Relaxed structures from a DFT study of the etch step HF(g) → F (on 3 Nb) + H (on 3 Nb) (HF breaking its H-F bond) on bare Nb(110)

They can include metastable forms and reference structures, such as a clean host or a free molecule. Learned potentials proposed many of the starting structures, and made any amorphous part.

A slab (FHNb64), relaxed in r2SCAN+rVV10 with the first 32 atoms held:
66
Lattice="11.4108 0 0 -3.8036 10.7582 0 0 0 22.5" pbc="T T F"
Nb 0.951 1.345 6
Nb 3.804 1.345 6
Nb 6.656 1.345 6
Nb 9.509 1.345 6
Nb 0 4.034 6
Nb 2.853 4.034 6
Nb 5.705 4.034 6
Nb 8.558 4.034 6
Nb -0.951 6.724 6
Nb 1.902 6.724 6
Nb 4.755 6.724 6
Nb 7.607 6.724 6
Nb -1.902 9.413 6
Nb 0.951 9.413 6
Nb 3.804 9.413 6
Nb 6.656 9.413 6
Nb 0 0 8.329
Nb 2.853 0 8.329
Nb 5.705 0 8.329
Nb 8.558 0 8.329
Nb -0.951 2.69 8.329
Nb 1.902 2.69 8.329
Nb 4.755 2.69 8.329
Nb 7.607 2.69 8.329
Nb -1.902 5.379 8.329
Nb 0.951 5.379 8.329
Nb 3.804 5.379 8.329
Nb 6.656 5.379 8.329
Nb -2.853 8.069 8.329
Nb 0 8.069 8.329
Nb 2.853 8.069 8.329
Nb 5.705 8.069 8.329
Nb 0.952 1.342 10.661
Nb 3.806 1.336 10.666
Nb 6.654 1.342 10.657
Nb 9.508 1.342 10.658
Nb 0 4.032 10.658
Nb 2.855 4.032 10.656
Nb 5.705 4.036 10.663
Nb 8.558 4.034 10.664
Nb -0.953 6.725 10.658
Nb 1.906 6.729 10.676
Nb 4.743 6.73 10.671
Nb 7.6 6.723 10.667
Nb -1.899 9.412 10.664
Nb 0.962 9.404 10.672
Nb 3.804 9.413 10.661
Nb 6.654 9.41 10.656
Nb 2.832 0.007 12.904
Nb 5.704 -0.001 12.883
Nb 1.897 2.685 12.897
Nb 4.755 2.686 12.895
Nb 7.607 2.687 12.895
Nb 10.46 2.682 12.894
Nb 0.95 5.376 12.876
Nb 3.794 5.366 12.883
Nb 6.673 5.36 12.901
Nb 9.509 5.373 12.899
Nb -0.01 8.058 12.885
Nb 5.702 8.069 12.883
Nb 8.555 8.069 12.895
Nb 4.746 10.745 12.878
Nb 7.606 10.754 12.893
Nb 2.859 8.073 13.037
H 2.061 6.94 15.016
F 2.585 7.695 15.353
